Relaxed structures: amorphous SiO2/HfO2 with an oxide layer of 75% Sc and 25% Ca

Each slab has the added oxide between SiO2 below and HfO2 above. Learned potentials melted, quenched and relaxed it. DFT then relaxed only its middle, for up to 12 steps.

A slab (Ca2Hf24O107Sc6Si24), relaxed in r2SCAN:
163
Lattice="10.5 0 0 0 10.5 0 0 0 29" pbc="T T F"
O 7.506 3.908 5.371
O 10.264 2.8 5.649
O 5.923 6.235 5.561
Si 6.281 4.722 6.133
Si 8.931 3.667 6.158
O 4.933 3.802 6.205
O 3.517 6.931 6.19
O 5.306 8.948 6.203
O 1.143 0.468 6.279
O 2.437 2.69 6.285
Si 5.055 7.336 6.427
O 4.754 1.205 6.497
O 9.44 5.187 6.467
Si 0.943 2.064 6.564
O 1.452 8.335 6.685
Si 3.985 2.627 6.834
O 1.377 5.684 7.01
Si 2.263 7.018 7.193
Si 4.836 10.209 7.162
Si 1.723 9.815 7.264
O 8.547 2.899 7.54
O 6.855 5.044 7.622
O 3.308 9.922 7.589
Si 10.419 5.594 7.689
O 5.298 7.05 8.014
O 0.447 2.175 8.134
O 3.798 2.827 8.438
O 10.167 6.987 8.465
O 5.816 10.239 8.467
Si 6.586 6.3 8.606
Si 9.658 3 8.719
O 7.691 7.498 8.671
O 1.031 9.946 8.685
O 2.628 7.058 8.774
O 10.247 4.505 8.871
Si 9.091 7.489 9.588
O 8.944 2.136 9.901
Si 3.607 2.504 10.024
O 9.587 8.986 10.003
Si 5.199 10.395 9.957
O 6.218 5.834 10.088
Si 3.18 7.822 10.116
Si 0.631 9.473 10.147
O 4.001 0.942 10.192
O 4.349 8.982 10.16
O 6.541 0.55 10.687
O 2.182 2.772 10.733
O 1.744 8.389 10.685
O 4.681 3.403 10.805
Si 7.771 1.636 10.952
O 9.168 6.731 11.023
O 3.803 6.653 11.077
O 0.613 0.151 11.229
O 7.179 3.069 11.409
Si 5.413 6.4 11.383
Si 5.747 3.578 11.983
O 5.938 7.741 12.05
O 8.617 0.828 12.088
Si 1.644 3.162 12.261
O 1.308 4.727 12.285
Si 10.213 0.855 12.355
O 5.637 5.143 12.415
Sc 0.231 6.318 12.443
O 0.211 2.36 12.502
Ca 7.904 7.621 13.055
O 5.508 2.688 13.279
O 2.611 2.603 13.422
O 1.067 7.928 13.353
O 10.359 10.408 13.716
O 9.433 6.211 13.886
Ca 4.352 7.883 13.926
O 2.505 10.03 14.077
Si 1.088 9.285 14.176
O 6.489 6.967 14.541
Si 5.755 2.406 14.845
Sc 2.7 1.348 14.905
O 7.173 1.663 15.115
O 4.693 1.228 15.264
O 3.947 6.103 15.379
O 1.208 5.324 15.589
O 0.826 1.721 15.749
O 5.265 3.71 15.702
O 4.8 9.007 15.734
O 0.59 9.19 15.732
Sc 6.231 10.35 15.733
Sc 9.638 0.336 15.824
Sc 9.693 5.748 15.755
O 8.076 9.478 15.805
Hf 6.071 5.708 15.866
O 7.903 4.759 16.075
Si 2.594 5.837 16.206
O 2.414 7.165 17.187
O 9.38 1.947 17.319
Hf 0.872 2.924 17.331
O 6.379 7.245 17.341
O 9.663 7.21 17.302
O 2.854 2.131 17.372
O 2.9 4.723 17.421
O 9.938 4.464 17.576
O 2.67 9.782 17.638
O 6.247 2.181 17.66
Sc 4.465 8.669 17.666
O 6.261 9.894 17.703
O 9.743 9.881 17.709
Hf 7.922 3.433 17.786
O 6.079 4.715 17.845
Hf 7.996 8.594 17.788
Hf 0.968 8.656 17.797
Hf 4.505 3.289 17.912
O 0.902 1.844 19.008
Hf 2.743 0.681 19.092
Hf 9.808 5.914 19.095
O 4.403 7.108 19.087
Hf 6.213 0.788 19.197
Hf 9.618 0.791 19.191
Hf 2.671 5.947 19.167
Hf 6.223 6.159 19.18
O 0.95 7.189 19.254
O 8.032 7.161 19.304
O 4.432 1.885 19.376
O 7.976 1.939 19.439
O 8.055 4.619 19.479
O 7.98 9.85 19.549
O 4.303 4.553 19.596
O 1.034 4.662 19.583
O 0.978 9.867 19.577
O 4.46 9.889 19.559
O 2.718 0.509 21.246
O 6.218 0.513 21.246
O 9.719 0.508 21.247
O 2.716 5.756 21.23
O 6.214 5.76 21.229
O 9.72 5.757 21.233
O 2.717 3.227 21.43
O 6.219 3.232 21.433
O 9.721 3.227 21.428
O 2.717 8.482 21.437
O 6.219 8.485 21.441
O 9.717 8.481 21.437
Hf 0.97 4.344 21.712
Hf 4.467 4.343 21.711
Hf 7.971 4.343 21.709
Hf 0.968 9.596 21.729
Hf 4.468 9.596 21.728
Hf 7.969 9.597 21.73
Hf 2.718 1.759 22.828
Hf 6.219 1.761 22.828
Hf 9.72 1.761 22.827
Hf 2.717 7.002 22.819
Hf 6.217 7.003 22.819
Hf 9.717 7.005 22.82
O 0.971 0.462 23.205
O 4.469 0.461 23.203
O 7.969 0.464 23.205
O 0.968 2.906 23.246
O 4.467 2.904 23.244
O 7.971 2.906 23.243
O 0.971 5.707 23.189
O 4.466 5.706 23.187
O 7.966 5.709 23.183
O 4.466 8.147 23.248
O 0.966 8.149 23.25
O 7.968 8.149 23.252

A slab (Ca2Hf24O107Sc6Si24), relaxed in r2SCAN:
163
Lattice="10.5 0 0 0 10.5 0 0 0 29" pbc="T T F"
O 0.204 5.249 5.46
O 2.096 7.242 5.594
O 9.776 2.42 5.715
O 10 7.893 5.816
O 7.37 8.236 5.799
O 7.091 1.838 5.861
O 4.869 7.239 5.929
O 8.949 10.359 5.924
Si 0.604 6.722 6.081
Si 8.625 1.405 6.347
Si 10.411 3.842 6.297
Si 3.409 7.758 6.438
Si 8.78 8.806 6.397
O 4.255 3.054 6.465
O 3.461 9.398 6.463
Si 5.748 2.313 6.748
Si 6.324 7.329 6.651
O 7.015 5.874 6.84
O 1.421 3.504 6.88
O 9.135 4.276 7.21
O 5.224 0.851 7.269
Si 2.862 2.906 7.387
Si 3.783 0.12 7.494
O 2.651 1.291 7.456
O 6.499 3.457 7.62
Si 7.624 4.631 7.664
O 0.657 6.54 7.698
O 3.221 7.095 7.916
O 8.755 1.414 7.99
O 8.639 8.682 8.046
O 6.136 8.044 8.115
Si 1.826 6.92 8.74
O 3.176 3.6 8.845
Si 7.291 8.768 9.005
O 3.758 9.966 8.955
O 7.843 4.937 9.228
O 1.536 8.411 9.343
O 7.026 10.352 9.253
Si 8.109 1.05 9.394
O 7.374 2.373 9.929
O 2.257 5.899 9.882
Si 2.559 9.505 9.98
Si 2.93 4.457 10.207
O 9.325 0.704 10.391
Si 8.007 3.791 10.389
O 7.27 7.954 10.435
O 1.696 0.258 10.581
O 9.601 3.66 10.698
O 1.747 3.858 11.089
O 4.321 4.51 11.061
O 3.271 8.805 11.258
O 7.036 4.166 11.616
Si 0.325 3.549 11.765
Si 7.178 7.282 11.91
Si 9.002 0.6 11.99
O 7.733 10.106 11.993
Si 1.228 0.59 12.118
Si 5.573 4.7 12.103
O 5.864 6.321 12.171
O 8.578 6.519 12.178
O 0.75 2.111 12.367
O 5.077 10.191 12.549
O 10.346 10.343 12.584
O 8.528 1.944 12.681
Si 3.619 9.491 12.678
O 10.405 4.601 12.941
O 2.518 0.166 13.02
Si 6.591 9.938 13.101
O 6.772 8.276 13.207
Si 9.706 6.057 13.277
O 5.452 3.965 13.533
O 0.315 7.19 13.516
O 3.66 8.437 13.867
Sc 7.106 2.536 14.062
O 6.738 0.529 14.255
Sc 2.133 7.126 14.637
O 9.017 5.886 14.739
O 3.795 5.962 14.742
Sc 5.334 7.322 14.67
O 8.643 2.681 15.25
O 1.177 8.683 15.467
Ca 4.737 0.493 15.615
Sc 4.788 4.451 15.649
O 8.914 9.439 15.624
Sc 9.678 0.967 15.734
O 0.689 2.478 15.732
Sc 9.977 4.136 15.737
Hf 9.957 7.688 15.683
O 5.821 8.967 15.667
O 5.841 2.538 15.755
O 0.952 5.871 15.767
O 6.164 5.944 15.826
Hf 7.269 9.349 17.041
O 8.314 7.439 17.128
O 3.049 0.892 17.206
O 8.219 0.851 17.186
O 2.948 4.132 17.229
O 3.031 7.352 17.324
O 8.177 4.233 17.373
O 0.292 0.655 17.458
Hf 1.58 2.375 17.627
O 0.316 4.156 17.622
O 5.597 4.224 17.602
O 0.292 7.534 17.585
Ca 1.781 9.349 17.578
O 5.795 0.462 17.686
Hf 6.872 2.442 17.665
Hf 1.644 5.858 17.772
Hf 6.892 5.958 17.792
O 5.997 7.898 18.109
Hf 4.208 0.804 18.933
O 8.273 9.402 18.938
Hf 9.49 0.622 19.017
Hf 4.171 4.13 19.047
Hf 4.23 7.495 18.959
Hf 9.414 4.162 19.083
Hf 9.465 7.691 19.067
O 3.017 2.44 19.238
O 8.312 2.39 19.201
O 3.648 9.404 19.167
O 3.039 5.787 19.322
O 8.326 5.949 19.298
O 0.368 2.346 19.426
O 5.612 2.403 19.398
O 5.588 5.825 19.484
O 0.373 5.878 19.495
O 0.295 9.397 19.524
O 4.479 0.626 21.139
O 9.731 0.628 21.138
O 4.479 4.127 21.141
O 9.73 4.126 21.136
O 4.48 7.626 21.137
O 9.729 7.632 21.137
O 1.759 0.631 21.332
O 7.009 0.624 21.338
O 1.758 4.13 21.334
O 7.006 4.123 21.334
O 1.757 7.632 21.33
O 7.008 7.628 21.336
Hf 0.644 2.38 21.621
Hf 5.893 2.374 21.624
Hf 0.644 5.881 21.618
Hf 5.894 5.875 21.623
Hf 0.641 9.381 21.619
Hf 5.893 9.376 21.624
Hf 3.227 0.628 22.724
Hf 8.481 0.625 22.726
Hf 3.23 4.128 22.726
Hf 8.481 4.125 22.721
Hf 3.227 7.629 22.721
Hf 8.48 7.628 22.724
O 2.082 2.38 23.15
O 4.524 2.376 23.098
O 9.775 2.379 23.094
O 2.084 5.881 23.145
O 4.526 5.88 23.097
O 7.336 5.875 23.146
O 9.776 5.88 23.091
O 2.077 9.38 23.148
O 4.518 9.376 23.091
O 9.771 9.381 23.093
O 7.334 2.377 23.151
O 7.329 9.377 23.157

A slab (Ca2Hf24O107Sc6Si24), relaxed in r2SCAN:
163
Lattice="10.5 0 0 0 10.5 0 0 0 29" pbc="T T F"
O 7.592 0.254 5.397
O 5.003 0.852 5.388
O 8.409 8.034 5.402
O 10.147 10.115 5.623
O 2.281 0.068 5.674
O 4.732 4.597 5.837
O 7.334 5.437 5.775
O 6.743 2.852 5.943
Si 8.635 9.6 5.925
Si 6.46 1.243 6.058
O 3.147 2.494 6.141
O 2.041 4.934 6.111
Si 3.574 0.929 6.186
O 9.927 5.965 6.208
Si 8.407 6.592 6.233
Si 6.264 4.363 6.393
Si 3.355 4.049 6.526
Si 0.918 10.482 6.572
Si 0.693 5.272 6.979
O 0.814 1.424 7.294
O 8.428 9.501 7.534
O 0.218 3.897 7.643
O 3.861 0.274 7.662
O 6.341 0.931 7.65
O 7.872 6.981 7.725
O 5.873 8.886 7.841
O 0.94 9.397 7.776
O 6.105 4.55 8.024
O 3.555 4.084 8.151
O 1.153 6.205 8.206
Si 7.405 8.448 8.23
Si 5.293 10.36 8.302
Si 0.314 2.493 8.384
O 9.287 2.164 8.778
Si 4.897 4.13 9.065
Si 0.565 9.428 9.361
O 5.282 2.665 9.569
O 1.251 2.381 9.71
Si 0.94 6.591 9.74
O 10.488 7.916 9.725
O 7.502 8.422 9.835
O 9.859 10.385 9.837
O 5.307 0.089 9.909
Si 9.048 1.27 10.115
O 1.949 9.73 10.134
O 4.777 5.226 10.218
O 7.49 1.19 10.406
O 2.364 6.866 10.403
Si 5.909 1.522 10.501
O 0.078 5.604 10.778
Sc 8.508 7.024 10.924
Si 0.902 2.163 11.314
O 9.784 1.996 11.364
Si 5.245 5.725 11.702
O 6.676 6.434 11.658
Si 2.388 9.998 11.714
Ca 5.882 8.906 11.869
O 1.609 0.9 12.005
O 5.557 1.909 11.98
O 1.315 3.545 12.026
Si 2.61 7.153 12.001
O 4.23 6.995 12.149
O 3.919 10.079 12.113
Si 0.673 4.992 12.262
O 9.145 7.871 12.371
O 1.9 8.553 12.395
O 5.017 4.482 12.674
O 1.832 5.982 12.783
Si 5.17 2.945 13.231
O 9.982 4.976 13.318
O 3.868 2.289 13.86
O 6.077 9.788 13.865
O 9.611 0.036 13.98
Sc 9.678 8.59 14.14
Sc 4.277 0.364 14.166
O 6.409 2.834 14.2
O 9.523 2.706 14.574
O 2.585 10.145 14.697
Si 9.566 4.317 14.763
Si 9.393 1.16 15.1
O 8.073 4.828 15.097
O 8.129 8.085 15.329
O 7.872 1.038 15.676
O 0.369 8.427 15.694
Hf 6.802 9.697 15.713
Sc 7.078 3.098 15.963
O 10.469 4.735 16.023
Sc 7.077 6.38 16
O 5.113 0.298 16.201
O 5.645 7.931 16.16
O 10.481 0.926 16.309
Hf 1.518 9.935 16.264
O 5.818 4.87 16.412
O 2.626 8.712 17.494
O 6.025 2.616 17.64
O 8.283 6.058 17.647
Ca 9.564 8.039 17.553
O 7.842 9.664 17.63
O 2.526 0.682 17.748
O 8.584 2.93 17.706
Hf 4.426 7.896 17.707
O 3.379 6.027 17.783
Hf 9.869 4.574 17.933
Hf 4.651 1.065 18.022
O 3.626 2.903 17.994
Hf 4.809 4.528 18.067
O 0.336 9.672 18.332
Sc 10.08 1.141 18.403
O 0.624 3.143 18.469
O 0.405 6.174 18.7
O 5.685 6.645 18.693
O 5.225 9.477 18.657
Hf 7.311 2.698 19.339
Hf 2.071 9.876 19.336
Hf 2.23 2.533 19.434
Hf 2.212 6.218 19.404
Hf 7.122 9.825 19.43
Hf 7.383 6.118 19.503
O 6.083 1.102 19.562
O 6.136 4.352 19.586
O 8.575 0.953 19.815
O 3.491 0.908 19.944
O 0.913 1.02 19.881
O 3.111 4.471 19.922
O 8.701 4.482 19.863
O 3.083 7.977 19.88
O 8.213 7.977 19.859
O 2.138 2.711 21.558
O 7.387 2.715 21.57
O 2.135 6.215 21.563
O 7.383 6.217 21.575
O 2.134 9.707 21.558
O 7.381 9.71 21.571
O 4.667 2.711 21.76
O 9.914 2.713 21.764
O 4.665 6.211 21.756
O 9.911 6.212 21.763
O 4.663 9.708 21.765
O 9.91 9.708 21.767
Hf 3.553 0.959 22.042
Hf 3.551 4.46 22.041
Hf 3.548 7.959 22.044
Hf 8.802 0.96 22.053
Hf 8.799 4.461 22.056
Hf 8.796 7.96 22.058
Hf 0.892 2.709 23.147
Hf 0.886 6.209 23.149
Hf 0.89 9.707 23.148
Hf 6.136 2.709 23.153
Hf 6.131 6.21 23.157
Hf 6.135 9.708 23.157
O 2.185 0.957 23.512
O 7.432 0.962 23.524
O 2.185 4.456 23.516
O 7.431 4.457 23.531
O 2.185 7.962 23.523
O 7.431 7.964 23.536
O 4.989 0.961 23.576
O 10.245 0.96 23.576
O 4.988 4.462 23.573
O 10.244 4.463 23.578
O 4.988 7.957 23.576
O 10.242 7.957 23.58

A slab (Ca2Hf24O107Sc6Si24), relaxed in r2SCAN:
163
Lattice="10.5 0 0 0 10.5 0 0 0 29" pbc="T T F"
O 1.678 7.81 5.335
O 2.26 10.498 5.567
O 1.025 2.388 5.777
O 1.518 5.007 5.832
O 9.948 6.637 5.8
O 4.038 8.484 5.987
O 7.526 5.428 6.106
Si 1.042 6.544 6.116
Si 2.509 8.99 6.093
Si 2.102 1.363 6.443
O 3.497 2.172 6.433
O 5.747 3.474 6.507
O 9.637 4.157 6.526
O 5.216 6.1 6.467
O 5.687 0.768 6.593
Si 0.705 3.779 6.552
Si 9.001 5.64 6.654
Si 4.978 2.168 7.047
Si 6.244 4.941 6.953
Si 4.938 7.596 6.995
O 6.199 8.6 7.267
O 2.074 9.091 7.645
O 1.365 6.654 7.715
Si 6.011 10.142 7.734
O 1.629 1.094 7.991
O 8.922 6.267 8.146
O 0.963 3.523 8.154
O 7.383 0.137 8.402
O 4.189 7.248 8.363
O 9.574 1.588 8.451
O 6.573 4.87 8.56
Si 1.471 7.997 8.641
O 4.911 2.234 8.69
Si 0.591 2.062 8.794
O 4.709 10.22 8.76
O 10.448 8.305 9.068
Si 8.236 1.189 9.27
Si 6.063 3.393 9.323
O 7.421 2.57 9.404
Si 9.204 7.258 9.406
Si 3.806 7.305 9.922
O 7.632 7.62 9.891
O 2.236 7.686 9.999
O 0.986 1.86 10.351
O 4.073 5.843 10.447
Si 4.588 10.116 10.361
O 3.063 3.318 10.541
O 3.377 0.587 10.785
O 8.698 0.846 10.806
O 5.564 3.788 10.795
O 4.473 8.525 10.754
O 9.487 6.758 10.988
Si 2.456 1.92 11.086
O 6.029 10.462 11.055
Si 4.087 4.401 11.173
Si 7.909 7.058 11.446
O 7.445 5.662 12.197
Si 8.702 1.384 12.346
O 7.355 8.338 12.34
Si 6.588 9.794 12.43
O 8.347 2.978 12.495
O 2.284 1.949 12.672
O 3.813 4.665 12.688
O 7.614 0.38 13.1
O 10.039 0.965 13.183
Si 7.668 4.337 13.198
O 5.3 9.783 13.392
O 6.294 3.852 13.908
Hf 1.262 1.149 14.168
Sc 4.63 5.165 14.35
O 2.743 10.065 14.303
O 8.68 4.842 14.398
Si 4.322 10.028 14.658
O 10.338 8.102 14.908
O 0.777 2.952 15.009
O 2.885 5.938 15.134
O 5.97 6.396 15.139
Ca 9.032 10.023 15.204
O 4.681 0.831 15.542
Sc 5.836 2.511 15.502
O 4.056 3.604 15.505
Sc 9.226 6.766 15.474
Ca 2.04 8.096 15.458
O 4.621 8.668 15.545
O 7.495 8.401 15.564
O 7.871 2.116 15.66
O 0.537 0.376 15.851
Hf 9.38 3.467 15.877
Hf 2.163 4.269 15.857
Si 6.023 7.818 15.857
O 0.252 5.295 16.141
O 2.318 2.164 17.505
O 5.75 2.249 17.528
O 9.747 2.316 17.508
O 8.637 4.546 17.463
O 5.871 7.492 17.491
O 9.203 7.155 17.569
O 2.286 7.357 17.634
O 2.436 10.086 17.674
O 9.214 10.166 17.672
O 2.37 4.808 17.772
O 5.755 4.973 17.844
O 5.829 10.215 17.764
Hf 0.658 0.822 17.868
Hf 4.087 0.893 17.919
Sc 7.515 0.906 18.013
Sc 0.622 6.196 18.052
Sc 4.018 6.154 18.148
Hf 7.447 6.098 18.175
Hf 9.349 3.445 19.239
Hf 5.775 3.503 19.223
Hf 2.309 8.729 19.202
Hf 9.275 8.77 19.18
Hf 5.807 8.855 19.245
O 7.593 2.392 19.342
Hf 2.301 3.399 19.27
O 4.061 2.311 19.407
O 0.498 7.677 19.421
O 4.111 7.653 19.439
O 0.605 2.294 19.514
O 7.515 7.633 19.479
O 0.434 4.855 19.581
O 0.563 10.136 19.585
O 4.015 4.84 19.727
O 7.582 4.895 19.749
O 7.554 10.148 19.69
O 4.066 10.179 19.651
O 2.296 8.988 21.341
O 5.793 8.991 21.341
O 9.296 8.994 21.339
O 2.294 3.738 21.352
O 5.796 3.738 21.353
O 9.297 3.74 21.355
O 2.295 1.015 21.535
O 5.795 1.015 21.539
O 9.295 1.019 21.537
O 2.296 6.262 21.546
O 5.797 6.263 21.545
O 9.296 6.265 21.535
Hf 0.545 5.148 21.836
Hf 4.046 5.148 21.837
Hf 7.546 5.147 21.837
Hf 0.545 10.4 21.823
Hf 4.044 10.399 21.821
Hf 7.545 10.402 21.822
Hf 2.296 2.481 22.931
Hf 5.795 2.481 22.933
Hf 9.296 2.481 22.935
Hf 2.296 7.737 22.928
Hf 5.797 7.737 22.927
Hf 9.296 7.735 22.922
O 0.547 3.774 23.308
O 4.044 3.774 23.306
O 7.544 3.774 23.309
O 0.544 9.027 23.294
O 4.043 9.028 23.295
O 7.542 9.027 23.291
O 0.545 1.331 23.354
O 4.044 1.332 23.352
O 7.545 1.332 23.355
O 0.541 6.587 23.357
O 4.046 6.587 23.36
O 7.549 6.588 23.357

A slab (Ca2Hf24O107Sc6Si24), relaxed in r2SCAN:
163
Lattice="10.5 0 0 0 10.5 0 0 0 29" pbc="T T F"
O 0.426 2.668 5.303
O 3.056 2.138 5.425
O 5.72 2.302 5.368
O 8.345 2.953 5.455
O 6.562 4.777 5.933
Si 6.883 3.196 6.063
Si 4.426 1.811 6.216
Si 9.728 3.36 6.163
Si 1.737 2.535 6.258
O 10.031 4.957 6.288
O 4.343 6.039 6.258
O 3.531 8.483 6.336
O 1.696 6.511 6.437
O 4.562 0.267 6.592
Si 3.181 6.99 6.838
O 1.871 3.975 7.027
Si 5.746 5.693 6.982
Si 0.891 5.282 7.128
O 1.403 1.349 7.335
O 6.633 6.939 7.47
Si 4.098 9.515 7.459
O 4.299 2.592 7.639
O 6.863 2.815 7.658
O 9.836 2.84 7.718
O 9.449 0.381 8.192
Si 0.095 1.511 8.29
O 5.412 4.876 8.344
O 5.341 8.984 8.348
Si 5.512 3.273 8.458
O 3.284 7.019 8.472
O 7.892 8.933 8.52
O 2.936 9.624 8.61
O 0.522 5.616 8.667
Si 6.588 8.017 8.674
Si 8.46 10.226 9.321
O 0.906 8.034 9.426
Si 2.537 8.219 9.353
O 7.247 0.716 9.768
O 0.651 1.731 9.761
Si 0.058 6.663 9.796
O 8.945 6.67 9.91
O 5.581 2.731 9.956
O 6.594 7.562 10.226
Si 6.164 1.431 10.731
O 9.231 9.912 10.741
O 3.197 7.877 10.77
O 4.952 0.414 11.046
Si 7.732 6.675 11.022
O 2.358 0.124 11.156
Si 1.422 1.483 11.157
O 0.577 6.146 11.221
O 6.881 5.303 11.281
Ca 2.454 4.959 11.365
O 2.333 2.737 11.52
Si 3.725 0.081 12.036
O 6.75 1.929 12.149
O 0.214 1.156 12.187
O 4.554 4.193 12.197
Si 9.723 10.372 12.245
Si 3.633 7.711 12.334
Si 5.703 5.286 12.42
O 4.902 6.717 12.378
O 8.345 7.104 12.472
O 4.041 9.192 12.814
Sc 0.351 7.184 12.925
O 10.49 9.163 12.998
O 2.358 7.141 13.1
O 8.539 0.382 13.237
O 3.519 1.061 13.302
Sc 3.443 3.08 13.395
O 1.987 4.409 13.531
Si 7.26 1.347 13.587
O 6.47 5.133 13.839
O 6.221 0.386 14.359
O 10.467 5.976 14.418
Hf 7.806 6.818 14.544
O 7.58 2.616 14.56
Si 0.933 4.668 14.757
O 0.05 3.349 14.951
O 6.163 7.745 15.031
O 4.644 2.68 15.063
Sc 4.077 0.644 15.233
O 8.671 8.413 15.264
Ca 0.04 9.719 15.353
Hf 6.195 3.941 15.583
Sc 7.008 9.551 15.759
O 2.223 0.054 16.031
O 1.921 4.985 16.02
O 4.676 5.295 15.953
O 7.892 5.416 15.984
Sc 9.127 2.624 16.06
O 9.198 0.683 16.31
O 4.976 9.779 16.316
Sc 4.705 7.588 16.571
Si 3.307 5.003 16.863
O 7.251 3.251 17.207
O 3.506 3.647 17.686
O 9.944 3.717 17.652
O 3.349 6.399 17.669
O 0.074 9.074 17.738
O 7.142 10.244 17.672
O 6.116 7.862 17.816
Hf 8.516 5.156 17.929
O 3.467 8.811 18.02
Hf 1.874 10.195 18.009
Hf 8.999 0.057 18.353
Hf 5.197 10.19 18.407
O 0.44 1.077 18.605
O 3.326 0.845 18.706
O 6.773 5.21 18.796
O 8.836 6.845 18.854
O 5.584 1.599 18.977
O 8.513 1.684 19.338
Hf 3.57 2.717 19.437
Hf 10.365 2.818 19.44
Hf 6.862 3.063 19.394
O 1.369 6.548 19.521
Hf 3.135 7.431 19.532
Hf 10.44 7.901 19.495
Hf 6.531 7.132 19.614
O 1.708 3.511 19.905
O 8.747 4.099 19.925
O 1.674 9.14 19.909
O 8.865 9.291 19.93
O 4.813 6.482 20.007
O 5.323 9.109 20.011
O 5.1 3.816 20.067
O 3.407 2.715 21.609
O 6.915 2.713 21.612
O 10.405 2.715 21.612
O 3.406 7.968 21.602
O 6.91 7.962 21.604
O 10.404 7.967 21.601
O 3.404 5.24 21.805
O 6.907 5.24 21.805
O 10.403 5.241 21.804
O 3.408 10.494 21.798
O 6.908 10.49 21.793
O 10.404 10.494 21.796
Hf 1.652 4.126 22.095
Hf 5.155 4.128 22.096
Hf 8.655 4.123 22.099
Hf 1.654 9.379 22.082
Hf 5.157 9.377 22.086
Hf 8.656 9.373 22.082
Hf 3.407 1.462 23.191
Hf 6.908 1.456 23.191
Hf 10.404 1.458 23.192
Hf 3.403 6.716 23.188
Hf 6.906 6.713 23.191
Hf 10.403 6.715 23.188
O 1.655 0.312 23.611
O 5.16 0.312 23.614
O 8.654 0.307 23.612
O 1.657 2.753 23.566
O 5.154 2.754 23.566
O 8.656 2.75 23.574
O 1.652 5.566 23.619
O 5.155 5.568 23.618
O 8.653 5.564 23.621
O 1.652 8.007 23.554
O 5.151 8.008 23.56
O 8.655 8.005 23.56

A slab (Ca2Hf24O107Sc6Si24), relaxed in r2SCAN:
163
Lattice="10.5 0 0 0 10.5 0 0 0 29" pbc="T T F"
O 8.34 2.939 5.353
O 9.342 5.638 5.592
O 2.795 9.296 5.783
O 4.373 0.968 5.941
O 0.24 7.899 5.916
O 0.444 3.66 5.951
Si 9.357 4.074 6.039
O 2.63 5.498 6.057
O 7.881 7.636 6.313
O 5.598 9.187 6.363
O 5.832 3.13 6.481
Si 9.432 7.019 6.46
Si 4.148 9.952 6.488
O 2.979 3.093 6.558
Si 1.805 4.212 6.683
O 5.072 6.774 6.651
Si 1.552 8.604 6.656
Si 4.413 2.364 6.789
Si 7.42 2.819 6.761
Si 6.339 7.835 6.927
Si 3.541 6.37 7.106
O 8.438 3.956 7.437
O 2.469 7.542 7.52
O 0.802 9.751 7.519
O 7.462 1.465 7.694
O 9.897 6.681 8
O 1.189 4.68 8.14
O 3.784 10.035 8.081
O 4.423 2.023 8.378
O 3.766 5.393 8.38
O 6.7 7.83 8.505
O 9.77 1.144 8.745
Si 0.62 0.262 8.759
O 1.883 1.278 8.759
Si 3.447 0.871 8.942
Si 0.252 5.694 9.001
Si 8.202 1.289 9.149
O 7.854 10.226 9.569
O 1.562 6.467 9.733
Si 3.187 6.157 9.769
O 4.429 7.256 9.868
Si 6.048 7.322 9.904
O 9.658 5.339 10.121
O 7.843 2.27 10.319
O 0.503 10.065 10.267
O 3.862 0.334 10.423
O 7.01 6.069 10.4
O 8.903 7.94 10.56
Si 8.582 6.351 10.833
Si 7.905 9.227 10.803
O 6.443 8.469 10.978
O 3.318 5.501 11.233
O 1.572 1.51 11.735
Si 0.979 0.011 11.751
Si 3.687 10.2 11.911
O 2.22 9.521 12.117
O 7.91 9.955 12.24
Ca 7.368 1.907 12.374
O 8.819 6.131 12.409
O 2.168 3.735 12.512
Si 2.457 5.293 12.592
O 4.684 9.204 12.607
O 3.776 1.15 12.77
O 1.025 6.074 12.885
Si 2.417 2.231 13.009
O 10.486 10.485 13.069
Sc 6.465 8.986 13.354
Si 9.982 5.808 13.5
O 3.396 5.721 13.835
O 6.061 0.651 13.926
O 6.685 3.83 13.975
O 9.78 4.309 13.998
O 8.795 1.646 14.241
O 1.266 1.978 14.199
Si 10.35 1.106 14.263
O 3.667 2.726 14.309
Sc 5.38 5.275 14.338
O 6.434 6.969 14.305
Si 4.561 1.258 14.497
O 9.82 6.912 14.698
O 3.574 0.071 15.01
Ca 1.773 7.236 15.035
Sc 8.282 3.648 15.093
O 7.483 9.229 15.227
Sc 7.954 7.215 15.673
Hf 7.232 0.626 15.766
O 0.055 0.734 15.83
O 5.44 1.695 15.903
Sc 2.79 3.876 15.85
O 1.365 5.291 16.097
O 4.509 4.926 16.157
Sc 2.141 0.289 16.292
O 8.363 5.197 16.359
O 1.305 8.909 16.499
O 8.139 2.223 16.775
O 3.06 2.326 17.038
Hf 10.226 5.401 17.301
O 6.413 7.128 17.489
O 9.087 7.399 17.484
O 0.026 3.497 17.605
O 3.811 7.264 17.634
O 6.283 10.496 17.559
Hf 9.941 1.662 17.674
O 3.721 10.289 17.671
O 8.931 10.264 17.688
Hf 4.883 1.778 17.935
O 5.806 3.584 18.026
Hf 5.109 5.52 18.01
Hf 5.154 8.777 18.049
Hf 0.028 8.805 18.057
O 1.035 0.514 18.237
O 0.86 6.712 18.378
Hf 7.871 7.021 19.169
Hf 7.488 3.532 19.272
O 9.07 5.226 19.342
Hf 2.575 7.101 19.259
Hf 7.678 10.494 19.267
O 6.55 1.703 19.427
Hf 2.605 10.495 19.352
O 6.589 5.411 19.471
O 3.8 5.464 19.546
O 6.585 8.748 19.457
O 1.418 8.828 19.531
O 9.078 1.812 19.55
O 3.842 1.576 19.683
O 9.132 8.727 19.737
O 3.939 8.782 19.718
O 7.952 0.018 21.344
O 7.953 3.517 21.343
O 7.954 7.017 21.343
O 2.701 0.019 21.354
O 2.701 3.517 21.353
O 2.703 7.016 21.355
O 5.227 0.013 21.549
O 10.479 0.012 21.545
O 5.227 3.513 21.549
O 10.48 3.514 21.544
O 5.228 7.012 21.547
O 10.481 7.014 21.542
Hf 4.114 1.763 21.841
Hf 9.367 1.763 21.829
Hf 4.114 5.262 21.84
Hf 9.366 5.263 21.828
Hf 4.116 8.762 21.839
Hf 9.367 8.763 21.828
Hf 1.45 0.012 22.936
Hf 6.703 0.011 22.931
Hf 1.449 3.512 22.936
Hf 6.704 3.512 22.93
Hf 1.449 7.012 22.936
Hf 6.703 7.012 22.93
O 2.744 1.766 23.313
O 7.997 1.765 23.301
O 2.744 5.263 23.312
O 7.996 5.265 23.299
O 2.744 8.765 23.31
O 7.996 8.764 23.298
O 0.303 1.763 23.356
O 5.557 1.762 23.362
O 0.302 5.264 23.358
O 5.556 5.263 23.361
O 0.302 8.761 23.358
O 5.556 8.762 23.361
